Relaxed point defects in Ti4N3Ge2 (P63/mmc)

Each is one defect in a periodic cell, named by the atoms that it adds and removes. Nearby atoms may have rearranged, and its site needn't be the most stable one. Unless it was free, the lattice is the bulk crystal's, which may come from another functional.

One Ge vacancy (Ge35N54Ti72), relaxed in r2SCAN:
161
Lattice="-9.0451 0 0 4.5226 -7.8333 0 0 0 27.2484" pbc="T T T"
N 0 -5.219 0.001
N -4.523 -2.606 0.004
N -1.505 -2.613 0.001
N 1.505 -2.613 0.001
N -6.026 -0.003 0.004
N -3.019 -0.003 0.004
Ti -4.523 -6.093 1.219
Ti -1.504 -6.096 1.236
Ti 1.504 -6.096 1.236
Ti -6.029 -3.477 1.236
Ti -3.016 -3.477 1.236
Ti -7.533 -0.872 1.236
Ti -4.523 -0.87 1.246
Ti -1.512 -0.872 1.236
Ti 0 -3.481 1.253
N -3.008 -6.967 2.418
N 3.008 -6.967 2.418
N -4.523 -4.343 2.418
N 0 -6.97 2.457
N -1.518 -4.358 2.454
N 1.518 -4.358 2.454
N -6.024 -1.737 2.457
N -3.021 -1.737 2.457
N 0 -1.728 2.454
Ti -4.523 -7.819 3.528
Ti -6.018 -5.229 3.528
Ti -3.027 -5.229 3.528
Ti -1.526 -7.823 3.615
Ti 1.526 -7.823 3.615
Ti 0 -5.236 3.598
Ti -7.526 -2.604 3.598
Ti -4.523 -2.632 3.615
Ti -1.519 -2.604 3.598
Ge -1.683 -6.053 5.592
Ge 1.683 -6.053 5.592
Ge -5.976 -3.653 5.592
Ge -3.069 -3.653 5.592
Ge 0 -3.481 5.586
Ge -4.523 -0.87 5.593
Ge -7.66 -0.738 5.592
Ge -1.386 -0.738 5.592
Ge -4.523 -6.093 7.876
Ge -1.559 -6.081 8.022
Ge 1.559 -6.081 8.022
Ge -6.014 -3.531 8.022
Ge -3.031 -3.531 8.022
Ge 0 -3.481 8.018
Ge -4.523 -0.87 8.014
Ge -7.573 -0.832 8.022
Ge -1.472 -0.832 8.022
Ti -1.515 -7.829 10.029
Ti 1.515 -7.829 10.029
Ti 0 -5.227 10.036
Ti -7.533 -2.609 10.036
Ti -4.523 -2.62 10.029
Ti -1.512 -2.609 10.036
Ti -4.523 -7.82 10.068
Ti -6.018 -5.229 10.068
Ti -3.027 -5.229 10.068
N -3.013 -6.964 11.198
N 0 -6.965 11.181
N 3.013 -6.964 11.198
N -4.523 -4.349 11.198
N -1.504 -4.35 11.184
N 1.504 -4.35 11.184
N -6.028 -1.74 11.181
N -3.017 -1.74 11.181
N 0 -1.745 11.184
Ti -4.523 -6.093 12.403
Ti -1.507 -6.094 12.393
Ti 1.507 -6.094 12.393
Ti -6.029 -3.48 12.393
Ti -3.016 -3.48 12.393
Ti 0 -3.481 12.382
Ti -7.536 -0.87 12.393
Ti -4.523 -0.87 12.382
Ti -1.509 -0.87 12.393
N -3.012 -5.22 13.629
N 0 -5.221 13.626
N 3.012 -5.22 13.629
N -4.523 -2.608 13.624
N -1.506 -2.612 13.626
N 1.506 -2.612 13.626
N -6.028 -0.001 13.624
N -3.017 -0.001 13.624
N 0 -0.003 13.629
Ti -3.014 -6.963 14.867
Ti 0 -6.964 14.864
Ti 3.014 -6.963 14.867
Ti -4.523 -4.351 14.867
Ti -1.507 -4.352 14.868
Ti 1.507 -4.352 14.868
Ti -6.03 -1.74 14.864
Ti -3.016 -1.74 14.864
Ti 0 -1.741 14.868
N -4.523 -6.093 16.064
N -1.507 -6.093 16.063
N 1.507 -6.093 16.063
N -6.03 -3.48 16.063
N -3.015 -3.48 16.063
N 0 -3.481 16.062
N -7.537 -0.871 16.063
N -4.523 -0.87 16.065
N -1.508 -0.871 16.063
Ti -4.523 -7.832 17.212
Ti -6.029 -5.223 17.212
Ti -3.017 -5.223 17.212
Ti 0 -5.221 17.211
Ti -4.523 -2.61 17.212
Ti -1.506 -2.612 17.211
Ti 1.506 -2.612 17.211
Ti -6.029 0 17.212
Ti -3.016 0 17.212
Ge -3.009 -6.966 19.222
Ge 0 -6.954 19.222
Ge 3.009 -6.966 19.222
Ge -1.516 -4.357 19.221
Ge 1.516 -4.357 19.221
Ge -4.523 -4.345 19.222
Ge -6.037 -1.745 19.222
Ge -3.008 -1.745 19.222
Ge 0 -1.731 19.221
Ge -3.018 -6.961 21.652
Ge 0 -6.966 21.651
Ge 3.018 -6.961 21.652
Ge -4.523 -4.355 21.652
Ge -1.505 -4.35 21.651
Ge 1.505 -4.35 21.651
Ge -6.028 -1.739 21.651
Ge -3.017 -1.739 21.651
Ge 0 -1.744 21.651
Ti -3.015 -5.222 23.664
Ti 0 -5.223 23.666
Ti 3.015 -5.222 23.664
Ti -4.523 -2.611 23.665
Ti -1.508 -2.611 23.666
Ti 1.508 -2.611 23.666
Ti -6.03 0 23.665
Ti -3.015 0 23.665
Ti 0 0 23.664
N -4.523 -6.093 24.811
N -1.506 -6.093 24.813
N 1.506 -6.093 24.813
N -6.031 -3.48 24.813
N -3.014 -3.48 24.813
N 0 -3.481 24.815
N -7.537 -0.872 24.813
N -4.523 -0.87 24.814
N -1.508 -0.872 24.813
Ti -3.014 -6.964 26.003
Ti 0 -6.966 26.009
Ti 3.014 -6.964 26.003
Ti -4.523 -4.35 26.003
Ti -1.507 -4.352 26.002
Ti 1.507 -4.352 26.002
Ti -6.027 -1.739 26.009
Ti -3.018 -1.739 26.009
Ti 0 -1.741 26.002
N -3.011 -5.22 27.244
N 3.011 -5.22 27.244
N 0 -0.005 27.244
